Relaxed surfaces of MgC9Si9 (P3m1)

Miller indices refer to the conventional cell with roughly a = 3.1 Å, c = 24.6 Å. A slab's termination, or an adsorbate's site, needn't be the most stable one. Unless it was free, the lattice is the bulk crystal's, which may come from another functional.

A (0001) slab (18 C, 2 Mg and 18 Si atoms), relaxed in PBEsol with the first 26 atoms held:
38
Lattice="3.0725 0 0 0 5.3216 0 0 0 38.8963" pbc="T T F"
Si 0 1.774 11.832
Si 1.536 4.435 11.832
C 1.536 0.887 12.471
C 0 3.548 12.471
Si 1.536 0.887 14.357
Si 0 3.548 14.357
C 0 0 14.986
C 1.536 2.661 14.986
Si 0 0 16.873
Si 1.536 2.661 16.873
C 0 1.774 17.504
C 1.536 4.435 17.504
Si 0 1.774 19.39
Si 1.536 4.435 19.39
C 1.536 0.887 20.018
C 0 3.548 20.018
Si 1.536 0.887 21.91
Si 0 3.548 21.91
C 0 1.774 22.544
C 1.536 4.435 22.544
Si 0 1.774 24.43
Si 1.536 4.435 24.43
C 0 0 25.06
C 1.536 2.661 25.06
Si 0 0 26.947
Si 1.536 2.661 26.947
Mg 0 5.222 7.409
C 1.536 0.837 8.791
C 0 3.569 8.855
Si 0 1.798 9.361
Si 1.536 4.388 9.483
C 0 3.545 27.535
C 1.536 0.89 27.605
Si 0 3.595 29.406
Si 1.536 0.845 29.533
C 0 1.811 30.127
C 1.536 4.405 30.059
Mg 1.536 2.738 31.412

A (11-20) slab (63 C, 7 Mg and 63 Si atoms), relaxed in PBEsol:
133
Lattice="5.3216 0 0 0 24.5763 0 0 0 23.5374" pbc="T T F"
C 3.594 5.369 7.11
C 1.793 10.37 7.142
C 1.749 15.437 7.111
C 5.27 17.94 7.14
C 3.47 20.454 7.142
C 3.65 1.405 7.242
C 0.034 7.863 7.151
C 3.518 12.939 7.201
Mg 0.003 24.526 7.174
C 1.686 23.099 7.253
Si 2.132 2.276 7.423
Si 3.769 7.117 7.394
Si 0.213 9.61 7.407
Si 1.95 12.125 7.374
Si 3.335 14.68 7.393
Si 1.539 17.181 7.372
Si 5.056 19.689 7.4
Si 3.217 22.211 7.399
Si 2.053 4.591 7.451
Si 4.487 2.274 8.644
Si 4.462 4.676 8.623
Si 0.929 7.214 8.635
Si 2.691 9.736 8.636
Si 0.88 14.773 8.615
Si 4.387 17.285 8.63
Si 2.584 19.798 8.636
Mg 2.669 24.533 8.65
C 0.938 1.614 8.688
C 0.909 5.33 8.675
C 2.684 7.857 8.682
C 4.443 10.388 8.673
Si 4.446 12.267 8.652
C 0.879 12.889 8.67
C 4.435 15.408 8.679
C 2.624 17.922 8.669
C 0.824 20.435 8.684
Si 0.812 22.314 8.667
C 4.371 22.989 8.693
C 3.625 1.628 10.241
Si 1.861 2.292 10.249
Si 1.839 4.683 10.246
C 3.61 5.329 10.219
Si 3.6 7.211 10.244
C 0.053 7.836 10.219
Si 0.041 9.726 10.236
C 1.814 10.353 10.221
Si 1.796 12.242 10.237
C 3.568 12.868 10.23
Si 3.532 14.76 10.237
C 1.748 15.382 10.215
Si 1.719 17.271 10.234
C 5.259 17.89 10.22
Si 5.24 19.778 10.24
C 3.463 20.405 10.225
Si 3.462 22.292 10.247
Mg 5.314 24.566 10.228
C 1.698 22.975 10.25
C 0.944 1.606 11.769
Si 4.498 2.304 11.769
Si 4.485 4.691 11.769
C 0.935 5.343 11.769
Si 0.928 7.225 11.769
C 2.701 7.851 11.769
Si 2.688 9.736 11.769
C 4.463 10.359 11.769
Si 4.445 12.25 11.769
C 0.896 12.87 11.769
Si 0.88 14.765 11.769
C 4.421 15.391 11.769
Si 4.393 17.276 11.769
C 2.612 17.898 11.769
Si 2.593 19.786 11.769
C 0.815 20.409 11.769
Si 0.825 22.296 11.769
C 4.376 22.98 11.769
Mg 2.653 24.563 11.769
C 3.625 1.628 13.297
Si 1.861 2.292 13.288
Si 1.839 4.683 13.292
C 3.61 5.329 13.318
Si 3.6 7.211 13.293
C 0.053 7.836 13.318
Si 0.041 9.726 13.301
C 1.814 10.353 13.317
Si 1.796 12.242 13.301
C 3.568 12.868 13.307
Si 3.532 14.76 13.301
C 1.748 15.382 13.322
Si 1.719 17.271 13.303
C 5.259 17.89 13.317
Si 5.24 19.778 13.297
C 3.463 20.405 13.312
Si 3.462 22.292 13.29
C 1.698 22.975 13.287
Mg 5.314 24.566 13.31
C 0.938 1.614 14.849
C 4.371 22.989 14.844
Si 4.487 2.274 14.893
Si 4.462 4.676 14.914
C 0.909 5.33 14.862
Si 0.929 7.214 14.902
C 2.684 7.857 14.855
Si 2.691 9.736 14.901
C 4.443 10.388 14.864
Si 4.446 12.267 14.885
C 0.879 12.889 14.867
Si 0.88 14.773 14.922
C 4.435 15.408 14.859
Si 4.387 17.285 14.908
C 2.624 17.922 14.869
Si 2.584 19.798 14.902
C 0.824 20.435 14.854
Si 0.812 22.314 14.87
Mg 2.669 24.533 14.888
Si 2.132 2.276 16.114
Si 2.053 4.591 16.086
Si 3.769 7.117 16.143
Si 0.213 9.61 16.13
Si 3.335 14.68 16.144
Si 5.056 19.689 16.138
Si 3.217 22.211 16.138
Si 1.95 12.125 16.163
Si 1.539 17.181 16.165
C 3.65 1.405 16.296
C 3.518 12.939 16.336
C 1.686 23.099 16.284
C 3.594 5.369 16.427
C 0.034 7.863 16.386
C 1.793 10.37 16.395
C 1.749 15.437 16.426
C 5.27 17.94 16.398
C 3.47 20.454 16.395
Mg 0.003 24.526 16.363

A (0001) slab (9 C, 1 Mg and 9 Si atoms), relaxed in PBEsol with the first 11 atoms held:
19
Lattice="3.0725 0 0 -1.5362 2.6608 0 0 0 37.3131" pbc="T T F"
Si 1.536 0.887 12.774
C 0 0 13.403
Si 0 0 15.29
C 0 1.774 15.921
Si 0 1.774 17.807
C 1.536 0.887 18.435
Si 1.536 0.887 20.327
C 0 1.774 20.961
Si 0 1.774 22.847
C 0 0 23.477
Si 0 0 25.364
C 1.536 0.887 7.542
Si 0 1.774 7.77
Si 0 1.774 10.267
C 1.536 0.887 10.877
C 1.536 0.887 25.995
Si 1.536 0.887 27.879
C 0 1.774 28.55
Mg 0 0 30.217

A (10-11) slab (36 C, 4 Mg and 36 Si atoms), relaxed in PBEsol with the first 34 atoms held:
76
Lattice="3.0725 0 0 1.5362 24.7199 0 0 0 27.1254" pbc="T T F"
Si 1.536 6.677 11.216
C 3.072 14.913 11.216
Mg 1.536 24.147 11.323
Si 3.072 16.788 11.419
C 1.536 12.306 11.826
Si 1.536 14.187 12.029
C 3.072 22.468 12.034
C 3.072 7.208 12.166
Si 3.072 9.084 12.369
Si 1.536 1.599 12.451
C 1.536 19.821 12.639
Si 1.536 3.976 12.708
Si 1.536 21.696 12.842
C 3.072 0.81 13.257
C 1.536 9.615 13.319
C 3.072 17.223 13.25
Si 1.536 11.49 13.522
Si 3.072 19.099 13.453
C 3.072 4.516 13.659
Si 3.072 6.391 13.862
C 1.536 14.627 13.861
Mg 3.072 23.861 13.969
Si 1.536 16.502 14.064
C 3.072 12.02 14.471
Si 3.072 13.9 14.675
C 1.536 22.182 14.679
C 1.536 6.921 14.811
Si 1.536 8.797 15.014
Si 3.072 1.312 15.096
C 3.072 19.535 15.285
Si 3.072 3.69 15.353
Si 3.072 21.409 15.488
C 1.536 0.524 15.903
C 1.536 16.937 15.896
Si 1.536 4.512 7.244
Si 1.536 2.28 7.633
C 3.072 1.342 7.949
C 3.072 5.111 8.198
Mg 3.073 24.256 8.576
Si 3.072 6.811 8.783
C 1.536 22.941 9.438
C 1.536 7.542 9.454
Si 1.536 9.449 9.64
Si 3.072 1.876 9.833
Si 3.072 4.27 9.999
Si 3.072 22.106 10.069
C 3.072 20.271 10.166
C 1.536 1.159 10.62
C 3.072 9.947 10.621
Si 1.536 19.445 10.711
C 1.536 17.615 10.83
C 1.536 4.818 10.961
Si 3.072 11.774 11.004
C 3.072 9.338 15.935
C 1.536 4.268 16.12
Si 1.536 18.828 16.102
Si 3.072 11.185 16.185
Si 1.536 6.033 16.612
C 3.072 14.345 16.551
Si 3.072 16.219 16.694
Mg 1.536 23.874 16.676
C 1.536 11.727 17.121
C 3.072 6.69 17.314
Si 1.536 13.571 17.31
C 3.072 21.967 17.356
Si 3.072 8.469 17.722
Si 1.536 21.098 17.774
C 1.536 19.296 17.979
C 1.536 9.102 18.467
C 3.072 16.73 18.591
Si 1.536 10.861 18.904
Si 3.072 18.644 18.936
Si 1.536 15.931 19.1
C 1.536 14.12 19.275
C 3.072 11.513 19.661
Si 3.072 13.224 19.765

A (11-21) slab (63 C, 7 Mg and 63 Si atoms), relaxed in PBEsol with the first 50 atoms held:
133
Lattice="5.3216 0 0 2.6608 24.6242 0 0 0 24.9539" pbc="T T F"
Si 0.887 6.895 10.577
C 2.661 7.523 10.616
Si 2.661 9.406 10.734
C 4.435 10.036 10.773
Si 4.435 11.918 10.891
C 6.209 12.546 10.93
Si 6.209 14.433 11.048
C 4.435 15.067 11.087
Si 4.435 16.949 11.205
C 2.661 17.578 11.244
Si 2.661 19.461 11.362
C 6.209 20.09 11.401
Si 6.209 21.972 11.519
C 4.435 22.651 11.562
Mg 2.661 24.241 11.661
C 3.548 1.197 11.76
Si 1.774 1.893 11.803
Si 1.774 4.279 11.952
C 3.548 4.917 11.992
Si 3.548 6.799 12.11
C 5.322 7.427 12.149
Si 5.322 9.31 12.267
C 1.774 9.94 12.306
Si 1.774 11.822 12.424
C 3.548 12.45 12.463
Si 3.548 14.338 12.581
C 1.774 14.971 12.621
Si 7.096 16.853 12.738
C 5.322 17.482 12.778
Si 5.322 19.365 12.895
C 3.548 19.994 12.935
Si 3.548 21.876 13.052
C 7.096 22.555 13.095
Mg 5.322 24.145 13.194
C 0.887 1.101 13.293
Si 4.435 1.797 13.336
Si 4.435 4.183 13.486
C 0.887 4.821 13.525
Si 0.887 6.703 13.643
C 2.661 7.331 13.682
Si 2.661 9.215 13.8
C 4.435 9.844 13.839
Si 4.435 11.727 13.957
C 6.209 12.354 13.996
Si 6.209 14.242 14.114
C 4.435 14.875 14.154
Si 4.435 16.757 14.272
C 2.661 17.386 14.311
Si 2.661 19.269 14.429
C 6.209 19.898 14.468
C 0.768 1.394 7.244
C 0.849 5.235 7.344
Si 4.547 2.158 7.447
C 2.64 7.729 7.549
Si 4.598 4.469 7.585
Si 1.052 6.959 7.737
C 4.415 10.24 7.69
Si 2.833 9.458 7.901
C 6.169 12.795 7.912
Si 4.595 11.976 8.03
C 4.439 15.302 7.987
Si 6.019 14.523 8.214
C 2.673 17.798 8.17
C 6.224 20.301 8.326
Si 4.258 17.028 8.355
Mg 2.862 24.277 8.391
Si 2.483 19.527 8.533
Si 1.728 2.016 8.637
C 4.48 22.905 8.608
C 3.494 1.464 8.742
Si 5.999 22.037 8.701
Si 1.74 4.46 8.8
C 3.507 5.111 8.914
Si 3.534 6.995 8.995
C 5.292 7.634 9.071
Si 5.311 9.515 9.146
C 1.747 10.16 9.218
Si 1.769 12.039 9.32
C 3.528 12.664 9.373
Si 3.564 14.551 9.446
C 1.8 15.178 9.541
Si 7.106 17.059 9.616
C 5.347 17.695 9.691
Si 5.328 19.571 9.775
C 3.569 20.207 9.856
Si 3.568 22.088 9.962
C 7.128 22.776 10.011
Mg 5.359 24.371 10.037
C 0.894 1.353 10.241
Si 4.456 1.985 10.284
Si 4.448 4.367 10.436
C 0.898 5.006 10.441
Si 6.186 21.782 14.564
C 4.43 22.451 14.602
Mg 2.674 24.008 14.673
C 3.511 1 14.807
Si 1.747 1.687 14.899
Si 1.736 4.069 15.084
C 3.501 4.735 15.08
Si 3.531 6.61 15.234
C 5.291 7.253 15.237
Si 5.31 9.128 15.39
C 1.746 9.78 15.399
Si 1.767 11.656 15.531
C 3.525 12.283 15.556
Si 3.56 14.165 15.718
C 1.796 14.802 15.704
Si 7.1 16.678 15.863
C 5.341 17.323 15.872
Si 5.325 19.197 16.022
C 3.565 19.841 16.027
Si 3.57 21.713 16.145
C 0.875 0.76 16.249
Si 4.591 1.588 16.228
Si 4.64 3.893 16.248
C 7.116 22.419 16.183
Mg 5.307 24.007 16.22
Si 1.05 6.419 16.475
C 0.864 4.655 16.64
Si 2.831 8.92 16.617
C 2.636 7.161 16.76
Si 4.592 11.434 16.801
C 4.414 9.669 16.925
Si 6.012 13.989 16.937
C 6.163 12.236 17.021
Si 4.248 16.496 17.11
Si 2.466 19.005 17.25
C 4.432 14.738 17.259
C 2.662 17.243 17.39
Si 5.995 21.541 17.399
C 6.212 19.768 17.551
C 4.483 22.433 17.594
Mg 2.939 23.853 17.642
